Relaxed structures from a DFT study of acetic acid adsorbed on bare θ-TaN(0001), ending in Ta

They can include metastable forms and reference structures, such as a clean host or a free molecule. Learned potentials proposed many of the starting structures, and made any amorphous part.

A slab (C2H4N36O2Ta48), relaxed in r2SCAN+rVV10 with the first 36 atoms held:
92
Lattice="10.1499 0 0 -5.0749 8.79 0 0 0 30" pbc="T T F"
Ta 0 0 5
Ta 5.075 0 5
Ta 2.537 1.465 5
Ta 7.612 1.465 5
Ta 0 2.93 5
Ta 5.075 2.93 5
Ta -2.537 4.395 5
Ta 2.537 4.395 5
Ta 0 5.86 5
Ta 5.075 5.86 5
Ta -2.537 7.325 5
Ta 2.537 7.325 5
N 3.383 0 6.44
N 8.458 0 6.44
N 0.846 1.465 6.44
N 5.921 1.465 6.44
N -1.692 2.93 6.44
N 3.383 2.93 6.44
N 0.846 4.395 6.44
N 5.921 4.395 6.44
N -1.692 5.86 6.44
N 3.383 5.86 6.44
N -4.229 7.325 6.44
N 0.846 7.325 6.44
Ta 0 0 7.88
Ta 5.075 0 7.88
Ta 2.537 1.465 7.88
Ta 7.612 1.465 7.88
Ta 0 2.93 7.88
Ta 5.075 2.93 7.88
Ta -2.537 4.395 7.88
Ta 2.537 4.395 7.88
Ta 0 5.86 7.88
Ta 5.075 5.86 7.88
Ta -2.537 7.325 7.88
Ta 2.537 7.325 7.88
N 3.386 -0.001 9.323
N 8.452 0 9.327
N 0.845 1.464 9.319
N 5.924 1.461 9.328
N 3.385 2.928 9.32
N 8.456 2.927 9.324
N 0.845 4.393 9.318
N 5.921 4.393 9.32
N -1.693 5.858 9.319
N 3.382 5.862 9.323
N 0.846 7.326 9.325
N 5.919 7.326 9.319
Ta 10.142 0.003 10.766
Ta 2.541 1.465 10.764
Ta 7.609 1.462 10.788
Ta 0.002 2.93 10.763
Ta 5.082 2.923 10.77
Ta -2.539 4.397 10.765
Ta 2.538 4.395 10.761
Ta -0.002 5.858 10.763
Ta 5.073 5.863 10.762
Ta -2.537 7.325 10.761
Ta 2.534 7.325 10.777
Ta 0.002 8.788 10.779
N 5.917 1.443 12.208
N 0.853 1.465 12.17
N 3.384 2.932 12.17
N -1.678 2.955 12.172
N 0.848 4.386 12.168
N 5.916 4.403 12.173
N -1.702 5.857 12.169
N 3.384 5.854 12.183
N -4.227 7.329 12.169
N 0.838 7.317 12.199
N -1.688 8.786 12.191
N 3.369 8.78 12.201
Ta 2.518 1.47 13.635
Ta 5.025 2.978 13.619
Ta 2.528 4.398 13.629
Ta 5.082 5.847 13.63
Ta -0.008 5.85 13.612
Ta -2.542 7.315 13.626
Ta -5.015 8.773 13.618
Ta 7.622 1.445 13.74
Ta -0.003 2.937 13.656
Ta -2.531 4.383 13.664
Ta 2.536 7.307 13.702
Ta -0.047 8.746 13.722
O -1.674 2.95 14.837
C 6.913 0.125 15.276
H 3.021 6.979 15.638
O 5.477 0.194 15.802
H 5.311 1.101 16.096
C 2.534 7.916 16.149
H 3.406 8.343 16.649
H 1.855 7.462 16.872

A slab (C2H4N36O2Ta48), relaxed in r2SCAN+rVV10 with the first 36 atoms held:
92
Lattice="10.1499 0 0 -5.0749 8.79 0 0 0 30" pbc="T T F"
Ta 0 0 5
Ta 5.075 0 5
Ta 2.537 1.465 5
Ta 7.612 1.465 5
Ta 0 2.93 5
Ta 5.075 2.93 5
Ta -2.537 4.395 5
Ta 2.537 4.395 5
Ta 0 5.86 5
Ta 5.075 5.86 5
Ta -2.537 7.325 5
Ta 2.537 7.325 5
N 3.383 0 6.44
N 8.458 0 6.44
N 0.846 1.465 6.44
N 5.921 1.465 6.44
N -1.692 2.93 6.44
N 3.383 2.93 6.44
N 0.846 4.395 6.44
N 5.921 4.395 6.44
N -1.692 5.86 6.44
N 3.383 5.86 6.44
N -4.229 7.325 6.44
N 0.846 7.325 6.44
Ta 0 0 7.88
Ta 5.075 0 7.88
Ta 2.537 1.465 7.88
Ta 7.612 1.465 7.88
Ta 0 2.93 7.88
Ta 5.075 2.93 7.88
Ta -2.537 4.395 7.88
Ta 2.537 4.395 7.88
Ta 0 5.86 7.88
Ta 5.075 5.86 7.88
Ta -2.537 7.325 7.88
Ta 2.537 7.325 7.88
N 3.381 0.001 9.322
N 0.842 1.466 9.324
N 5.923 1.463 9.322
N 3.383 2.932 9.323
N 8.458 2.927 9.327
N 0.845 4.394 9.329
N 5.925 4.395 9.32
N -1.691 5.86 9.325
N 3.382 5.86 9.327
N -4.229 7.327 9.323
N 0.846 7.321 9.326
N 3.38 8.786 9.326
Ta 5.074 -0.001 10.762
Ta 10.143 0.003 10.771
Ta 2.533 1.468 10.762
Ta 7.611 1.456 10.77
Ta 0.002 2.93 10.775
Ta 5.083 2.929 10.762
Ta -2.536 4.394 10.767
Ta 2.541 4.394 10.772
Ta -0.004 5.857 10.777
Ta 5.078 5.862 10.762
Ta -2.539 7.33 10.766
Ta 2.537 7.323 10.775
N 3.372 0.017 12.18
N 0.842 1.468 12.19
N 5.922 1.454 12.176
N 3.4 2.924 12.174
N 8.452 2.913 12.191
N 0.853 4.389 12.204
N 5.935 4.395 12.175
N -1.706 5.865 12.191
N 3.393 5.864 12.179
N 0.856 7.337 12.175
N 5.912 7.331 12.178
N 3.373 8.775 12.203
Ta 5.057 0.054 13.629
Ta 2.522 1.46 13.629
Ta 5.054 2.936 13.626
Ta 5.118 5.842 13.63
Ta -0.026 5.927 13.641
Ta -2.553 7.352 13.637
Ta 5.064 8.748 13.639
Ta 7.63 1.457 13.673
Ta 0.017 2.953 13.674
Ta 2.584 4.357 13.653
Ta 7.604 4.365 13.65
Ta 2.492 7.257 13.679
O 8.438 2.924 14.84
H -1.704 5.925 14.761
O 1.681 5.777 15.095
C 0.919 4.557 15.155
H 0.048 3.254 16.62
C 0.627 4.177 16.576
H 1.562 4.018 17.12
H 0.057 4.967 17.074

A slab (N36Ta48), relaxed in r2SCAN+rVV10 with the first 36 atoms held:
84
Lattice="10.1499 0 0 -5.0749 8.79 0 0 0 26" pbc="T T F"
Ta 0 0 5
Ta 5.075 0 5
Ta 2.537 1.465 5
Ta 7.612 1.465 5
Ta 0 2.93 5
Ta 5.075 2.93 5
Ta -2.537 4.395 5
Ta 2.537 4.395 5
Ta 0 5.86 5
Ta 5.075 5.86 5
Ta -2.537 7.325 5
Ta 2.537 7.325 5
N 3.383 0 6.44
N 8.458 0 6.44
N 0.846 1.465 6.44
N 5.921 1.465 6.44
N -1.692 2.93 6.44
N 3.383 2.93 6.44
N 0.846 4.395 6.44
N 5.921 4.395 6.44
N -1.692 5.86 6.44
N 3.383 5.86 6.44
N -4.229 7.325 6.44
N 0.846 7.325 6.44
Ta 0 0 7.88
Ta 5.075 0 7.88
Ta 2.537 1.465 7.88
Ta 7.612 1.465 7.88
Ta 0 2.93 7.88
Ta 5.075 2.93 7.88
Ta -2.537 4.395 7.88
Ta 2.537 4.395 7.88
Ta 0 5.86 7.88
Ta 5.075 5.86 7.88
Ta -2.537 7.325 7.88
Ta 2.537 7.325 7.88
N 8.458 -0.001 9.323
N 0.845 1.464 9.323
N 5.92 1.464 9.323
N 3.383 2.929 9.323
N 8.458 2.929 9.323
N 0.845 4.394 9.323
N 5.92 4.394 9.323
N -1.692 5.859 9.323
N 3.383 5.859 9.323
N -4.229 7.324 9.323
N 0.845 7.324 9.323
N -1.692 8.789 9.323
Ta 0 0 10.77
Ta 5.075 0 10.77
Ta 2.538 1.465 10.77
Ta 7.612 1.465 10.77
Ta 0 2.93 10.77
Ta 5.075 2.93 10.769
Ta -2.538 4.395 10.769
Ta 2.538 4.395 10.77
Ta 0 5.86 10.77
Ta 5.075 5.86 10.769
Ta -2.538 7.325 10.77
Ta 2.537 7.325 10.77
N 0.845 1.464 12.178
N 5.92 1.464 12.178
N 3.383 2.929 12.178
N 8.457 2.929 12.178
N 0.845 4.394 12.178
N 5.92 4.393 12.178
N -1.692 5.859 12.178
N 3.383 5.858 12.178
N 0.845 7.324 12.179
N 5.92 7.324 12.178
N -1.692 8.789 12.178
N 3.382 8.788 12.178
Ta 2.536 1.463 13.646
Ta 7.611 1.462 13.646
Ta -0.002 2.927 13.645
Ta 5.073 2.928 13.646
Ta 2.535 4.392 13.646
Ta 7.611 4.393 13.645
Ta -0.002 5.858 13.646
Ta 5.073 5.857 13.646
Ta -2.538 7.323 13.646
Ta 2.536 7.322 13.646
Ta -0.001 8.788 13.646
Ta 5.074 8.787 13.646

A slab (C2H4N36O2Ta48), relaxed in rev-vdW-DF2 with the first 36 atoms held:
92
Lattice="10.1844 0 0 -5.0922 8.8199 0 0 0 30.102" pbc="T T F"
Ta 0 0 5.017
Ta 5.092 0 5.017
Ta 2.546 1.47 5.017
Ta 7.638 1.47 5.017
Ta 0 2.94 5.017
Ta 5.092 2.94 5.017
Ta -2.546 4.41 5.017
Ta 2.546 4.41 5.017
Ta 0 5.88 5.017
Ta 5.092 5.88 5.017
Ta -2.546 7.35 5.017
Ta 2.546 7.35 5.017
N 3.394 0 6.462
N 8.487 0 6.462
N 0.849 1.47 6.462
N 5.941 1.47 6.462
N -1.698 2.94 6.462
N 3.395 2.94 6.462
N 0.849 4.41 6.462
N 5.941 4.41 6.462
N -1.698 5.88 6.462
N 3.394 5.88 6.462
N -4.243 7.35 6.462
N 0.849 7.35 6.462
Ta 0 0 7.907
Ta 5.092 0 7.907
Ta 2.546 1.47 7.907
Ta 7.638 1.47 7.907
Ta 0 2.94 7.907
Ta 5.092 2.94 7.907
Ta -2.546 4.41 7.907
Ta 2.546 4.41 7.907
Ta 0 5.88 7.907
Ta 5.092 5.88 7.907
Ta -2.546 7.35 7.907
Ta 2.546 7.35 7.907
N 3.394 0.001 9.355
N 8.486 -0.001 9.353
N 0.848 1.472 9.355
N 5.939 1.472 9.355
N -1.697 2.94 9.356
N 3.399 2.94 9.358
N 0.849 4.406 9.355
N 5.939 4.408 9.358
N -1.699 5.879 9.351
N 3.395 5.877 9.356
N 0.848 7.347 9.352
N 5.939 7.351 9.354
Ta -0.002 0.007 10.803
Ta 2.548 1.473 10.806
Ta 7.636 1.469 10.801
Ta 0 2.941 10.81
Ta 5.097 2.94 10.821
Ta -2.547 4.412 10.8
Ta 2.55 4.406 10.808
Ta -0.001 5.874 10.798
Ta 5.095 5.879 10.808
Ta 2.544 7.346 10.799
Ta -2.549 7.353 10.8
Ta -0.002 8.817 10.8
N 0.852 1.477 12.235
N 5.939 1.456 12.222
N 3.407 2.935 12.241
N 8.483 2.939 12.237
N 0.853 4.397 12.228
N 5.944 4.414 12.238
N -1.699 5.896 12.212
N 3.399 5.877 12.22
N 0.849 7.339 12.214
N -4.249 7.359 12.22
N -1.703 8.818 12.216
N 3.39 8.812 12.215
Ta 7.618 1.41 13.666
Ta 2.543 1.469 13.688
Ta -0.004 2.938 13.714
Ta -2.539 4.449 13.702
Ta 2.532 4.398 13.694
Ta 0.011 5.895 13.665
Ta 5.064 5.907 13.689
Ta 2.544 7.339 13.683
Ta -2.542 7.369 13.682
Ta 0.007 8.798 13.677
Ta 5.101 8.801 13.679
Ta 5.08 2.91 13.769
O 8.348 2.839 15.047
O 6.084 3.04 15.849
C 7.313 3.76 15.76
H 6.126 2.251 16.439
H -1.34 4.594 16.987
C -2.334 4.143 17.097
H 7.179 4.886 17.553
H 7.925 3.265 17.768

A slab (C2H4N36O2Ta48), relaxed in vdW-DF2 with the first 36 atoms held:
92
Lattice="10.427 0 0 -5.2135 9.03 0 0 0 30.819" pbc="T T F"
Ta 0 0 5.137
Ta 5.214 0 5.137
Ta 2.606 1.505 5.137
Ta 7.82 1.505 5.137
Ta 0 3.01 5.137
Ta 5.214 3.01 5.137
Ta -2.606 4.515 5.137
Ta 2.606 4.515 5.137
Ta 0 6.02 5.137
Ta 5.213 6.02 5.137
Ta -2.606 7.525 5.137
Ta 2.606 7.525 5.137
N 3.475 0 6.616
N 8.689 0 6.616
N 0.869 1.505 6.616
N 6.083 1.505 6.616
N -1.738 3.01 6.616
N 3.475 3.01 6.616
N 0.869 4.515 6.616
N 6.083 4.515 6.616
N -1.738 6.02 6.616
N 3.475 6.02 6.616
N -4.345 7.525 6.616
N 0.869 7.525 6.616
Ta 0 0 8.095
Ta 5.214 0 8.095
Ta 2.606 1.505 8.095
Ta 7.82 1.505 8.095
Ta 0 3.01 8.095
Ta 5.214 3.01 8.095
Ta -2.606 4.515 8.095
Ta 2.606 4.515 8.095
Ta 0 6.02 8.095
Ta 5.213 6.02 8.095
Ta -2.606 7.525 8.095
Ta 2.606 7.525 8.095
N 3.475 0 9.575
N 8.686 0 9.568
N 0.87 1.506 9.571
N 6.08 1.509 9.578
N 3.484 3.01 9.578
N 8.688 3.008 9.572
N 0.869 4.514 9.569
N 6.082 4.512 9.587
N -1.743 6.019 9.576
N 3.475 6.018 9.572
N -4.344 7.523 9.575
N 0.866 7.524 9.573
Ta 0 0.001 11.05
Ta 5.212 0.004 11.06
Ta 2.615 1.508 11.058
Ta 7.816 1.502 11.059
Ta 0.003 3.006 11.051
Ta 5.225 3.018 11.105
Ta 2.611 4.512 11.058
Ta 7.817 4.512 11.077
Ta -0.009 6.014 11.054
Ta 5.208 6.018 11.071
Ta -2.608 7.527 11.065
Ta 2.6 7.522 11.053
N 8.681 0.004 12.489
N 0.881 1.512 12.486
N 6.087 1.494 12.523
N -1.715 2.972 12.47
N 3.488 3.007 12.518
N 0.882 4.504 12.493
N -1.746 6.028 12.514
N 3.433 6.022 12.47
N -4.346 7.535 12.507
N 0.857 7.523 12.489
N -1.743 9.025 12.505
N 6.105 4.555 12.562
Ta 0.008 0.004 13.976
Ta 2.575 1.488 13.997
Ta 7.871 1.476 14.025
Ta 0.013 3.017 14.024
Ta 2.559 4.538 13.998
Ta 0.038 6.057 13.985
Ta 5.228 6.089 14.035
Ta -2.594 7.548 14.035
Ta 2.612 7.53 14.004
Ta 0.003 9.002 14.004
Ta -2.546 4.561 14.063
Ta 5.097 2.93 14.261
O 8.679 2.986 15.209
C 6.723 5.667 15.435
O 5.264 2.892 16.187
H 4.886 2.422 16.94
C 6.83 5.762 16.952
H -3.064 6.68 17.234
H 7.391 4.922 17.377
H 5.848 5.801 17.437

A slab (C2H4N36O2Ta48), relaxed in rev-vdW-DF2 with the first 36 atoms held:
92
Lattice="10.1844 0 0 -5.0922 8.8199 0 0 0 30.102" pbc="T T F"
Ta 0 0 5.017
Ta 5.092 0 5.017
Ta 2.546 1.47 5.017
Ta 7.638 1.47 5.017
Ta 0 2.94 5.017
Ta 5.092 2.94 5.017
Ta -2.546 4.41 5.017
Ta 2.546 4.41 5.017
Ta 0 5.88 5.017
Ta 5.092 5.88 5.017
Ta -2.546 7.35 5.017
Ta 2.546 7.35 5.017
N 3.394 0 6.462
N 8.487 0 6.462
N 0.849 1.47 6.462
N 5.941 1.47 6.462
N -1.698 2.94 6.462
N 3.395 2.94 6.462
N 0.849 4.41 6.462
N 5.941 4.41 6.462
N -1.698 5.88 6.462
N 3.394 5.88 6.462
N -4.243 7.35 6.462
N 0.849 7.35 6.462
Ta 0 0 7.907
Ta 5.092 0 7.907
Ta 2.546 1.47 7.907
Ta 7.638 1.47 7.907
Ta 0 2.94 7.907
Ta 5.092 2.94 7.907
Ta -2.546 4.41 7.907
Ta 2.546 4.41 7.907
Ta 0 5.88 7.907
Ta 5.092 5.88 7.907
Ta -2.546 7.35 7.907
Ta 2.546 7.35 7.907
N 3.392 0.002 9.354
N 0.845 1.471 9.355
N 5.943 1.469 9.354
N 3.395 2.942 9.355
N 8.487 2.938 9.358
N 0.848 4.409 9.36
N 5.945 4.41 9.352
N -1.696 5.88 9.356
N 3.395 5.88 9.358
N 0.848 7.347 9.358
N -4.243 7.353 9.356
N 3.392 8.816 9.357
Ta 5.091 0 10.799
Ta 10.178 0.004 10.808
Ta 2.542 1.474 10.799
Ta 7.637 1.461 10.805
Ta 0.002 2.941 10.811
Ta 5.1 2.939 10.799
Ta -2.545 4.41 10.802
Ta 2.55 4.41 10.807
Ta -0.004 5.877 10.813
Ta 5.096 5.882 10.799
Ta 2.546 7.348 10.81
Ta -2.548 7.355 10.802
N 3.383 0.018 12.223
N 0.845 1.474 12.232
N 5.944 1.46 12.218
N 3.411 2.935 12.216
N 8.48 2.923 12.232
N 0.855 4.405 12.243
N 5.957 4.409 12.217
N -1.71 5.884 12.232
N 3.407 5.885 12.219
N 0.859 7.364 12.216
N 5.933 7.357 12.22
N 3.383 8.803 12.245
Ta 5.077 0.053 13.672
Ta 2.529 1.466 13.674
Ta 7.654 1.461 13.712
Ta 5.071 2.947 13.67
Ta 0.018 2.966 13.714
Ta 2.591 4.377 13.695
Ta 7.63 4.381 13.692
Ta -0.023 5.944 13.684
Ta 5.132 5.862 13.674
Ta 2.503 7.285 13.719
Ta -2.56 7.374 13.681
Ta 5.084 8.776 13.683
H -1.706 5.949 14.818
O 8.465 2.929 14.893
C 0.92 4.565 15.209
O 1.684 5.797 15.153
C 0.626 4.188 16.636
H 0.034 3.264 16.685
H 0.057 4.989 17.138
H 1.567 4.021 17.184

A slab (C2H4N36O2Ta48), relaxed in vdW-DF2 with the first 36 atoms held:
92
Lattice="10.427 0 0 -5.2135 9.03 0 0 0 30.819" pbc="T T F"
Ta 0 0 5.137
Ta 5.214 0 5.137
Ta 2.606 1.505 5.137
Ta 7.82 1.505 5.137
Ta 0 3.01 5.137
Ta 5.214 3.01 5.137
Ta -2.606 4.515 5.137
Ta 2.606 4.515 5.137
Ta 0 6.02 5.137
Ta 5.213 6.02 5.137
Ta -2.606 7.525 5.137
Ta 2.606 7.525 5.137
N 3.475 0 6.616
N 8.689 0 6.616
N 0.869 1.505 6.616
N 6.083 1.505 6.616
N -1.738 3.01 6.616
N 3.475 3.01 6.616
N 0.869 4.515 6.616
N 6.083 4.515 6.616
N -1.738 6.02 6.616
N 3.475 6.02 6.616
N -4.345 7.525 6.616
N 0.869 7.525 6.616
Ta 0 0 8.095
Ta 5.214 0 8.095
Ta 2.606 1.505 8.095
Ta 7.82 1.505 8.095
Ta 0 3.01 8.095
Ta 5.214 3.01 8.095
Ta -2.606 4.515 8.095
Ta 2.606 4.515 8.095
Ta 0 6.02 8.095
Ta 5.213 6.02 8.095
Ta -2.606 7.525 8.095
Ta 2.606 7.525 8.095
N 3.473 0.001 9.577
N 0.865 1.506 9.578
N 6.084 1.503 9.576
N -1.738 3.009 9.58
N 3.476 3.012 9.578
N 0.868 4.514 9.585
N 6.086 4.515 9.575
N -1.737 6.02 9.58
N 3.475 6.02 9.583
N -4.345 7.528 9.579
N 0.869 7.521 9.581
N 3.473 9.026 9.58
Ta 10.419 0.005 11.065
Ta 2.603 1.509 11.056
Ta 7.818 1.497 11.063
Ta 0.002 3.011 11.069
Ta 5.222 3.008 11.057
Ta -2.605 4.515 11.06
Ta 2.611 4.515 11.068
Ta -0.003 6.015 11.072
Ta 5.217 6.024 11.058
Ta -2.609 7.53 11.06
Ta 2.606 7.521 11.071
Ta 0 9.029 11.056
N 3.463 0.017 12.505
N 0.866 1.512 12.515
N 6.086 1.492 12.5
N 3.494 3.007 12.499
N 8.681 2.994 12.518
N 0.878 4.506 12.535
N 6.1 4.516 12.501
N -1.75 6.026 12.518
N 3.484 6.02 12.509
N 0.879 7.534 12.501
N 6.073 7.534 12.505
N 3.461 9.016 12.53
Ta 5.2 0.061 14
Ta 2.591 1.485 14.002
Ta 7.841 1.501 14.044
Ta 0.031 3.035 14.046
Ta 5.188 3.017 14.001
Ta 2.662 4.451 14.036
Ta 7.798 4.483 14.025
Ta 5.252 5.999 14.005
Ta -0.048 6.109 14.017
Ta -2.627 7.552 14.014
Ta 5.211 8.985 14.013
Ta 2.57 7.498 14.053
H -1.752 6.099 15.143
O 8.682 3.012 15.234
O 1.781 5.946 15.46
C 0.923 4.733 15.562
C 0.661 4.417 17.022
H -0.007 3.559 17.113
H 1.596 4.178 17.538
H 0.195 5.273 17.521

A slab (N36Ta48), relaxed in vdW-DF2 with the first 36 atoms held:
84
Lattice="10.427 0 0 -5.2135 9.03 0 0 0 30.819" pbc="T T F"
Ta 0 0 5.137
Ta 5.214 0 5.137
Ta 2.606 1.505 5.137
Ta 7.82 1.505 5.137
Ta 0 3.01 5.137
Ta 5.214 3.01 5.137
Ta -2.606 4.515 5.137
Ta 2.606 4.515 5.137
Ta 0 6.02 5.137
Ta 5.213 6.02 5.137
Ta -2.606 7.525 5.137
Ta 2.606 7.525 5.137
N 3.475 0 6.616
N 8.689 0 6.616
N 0.869 1.505 6.616
N 6.083 1.505 6.616
N -1.738 3.01 6.616
N 3.475 3.01 6.616
N 0.869 4.515 6.616
N 6.083 4.515 6.616
N -1.738 6.02 6.616
N 3.475 6.02 6.616
N -4.345 7.525 6.616
N 0.869 7.525 6.616
Ta 0 0 8.095
Ta 5.214 0 8.095
Ta 2.606 1.505 8.095
Ta 7.82 1.505 8.095
Ta 0 3.01 8.095
Ta 5.214 3.01 8.095
Ta -2.606 4.515 8.095
Ta 2.606 4.515 8.095
Ta 0 6.02 8.095
Ta 5.213 6.02 8.095
Ta -2.606 7.525 8.095
Ta 2.606 7.525 8.095
N 3.475 -0.001 9.577
N 8.688 -0.001 9.577
N 0.868 1.504 9.577
N 6.082 1.504 9.577
N -1.738 3.009 9.577
N 3.475 3.009 9.577
N 0.868 4.514 9.577
N 6.082 4.514 9.577
N -1.738 6.019 9.577
N 3.475 6.019 9.577
N -4.345 7.524 9.577
N 0.868 7.524 9.577
Ta 0 0 11.064
Ta 5.213 0 11.064
Ta 2.607 1.505 11.064
Ta 7.82 1.505 11.064
Ta 0 3.01 11.064
Ta 5.213 3.01 11.064
Ta -2.607 4.515 11.064
Ta 2.607 4.515 11.064
Ta 0 6.02 11.064
Ta 5.214 6.02 11.064
Ta -2.607 7.525 11.064
Ta 2.607 7.525 11.064
N 0.868 1.503 12.503
N 6.081 1.504 12.503
N 3.475 3.009 12.503
N 8.688 3.008 12.503
N 0.868 4.513 12.503
N 6.081 4.513 12.503
N -1.739 6.018 12.503
N 3.475 6.018 12.503
N 0.868 7.523 12.503
N 6.081 7.523 12.503
N -1.739 9.029 12.503
N 3.475 9.028 12.503
Ta 2.605 1.502 14.022
Ta 7.818 1.502 14.022
Ta -0.002 3.007 14.022
Ta 5.211 3.007 14.022
Ta 2.605 4.512 14.022
Ta 7.818 4.512 14.022
Ta -0.002 6.017 14.022
Ta 5.212 6.016 14.022
Ta -2.609 7.522 14.022
Ta 2.605 7.522 14.022
Ta -0.002 9.027 14.022
Ta 5.212 9.027 14.022
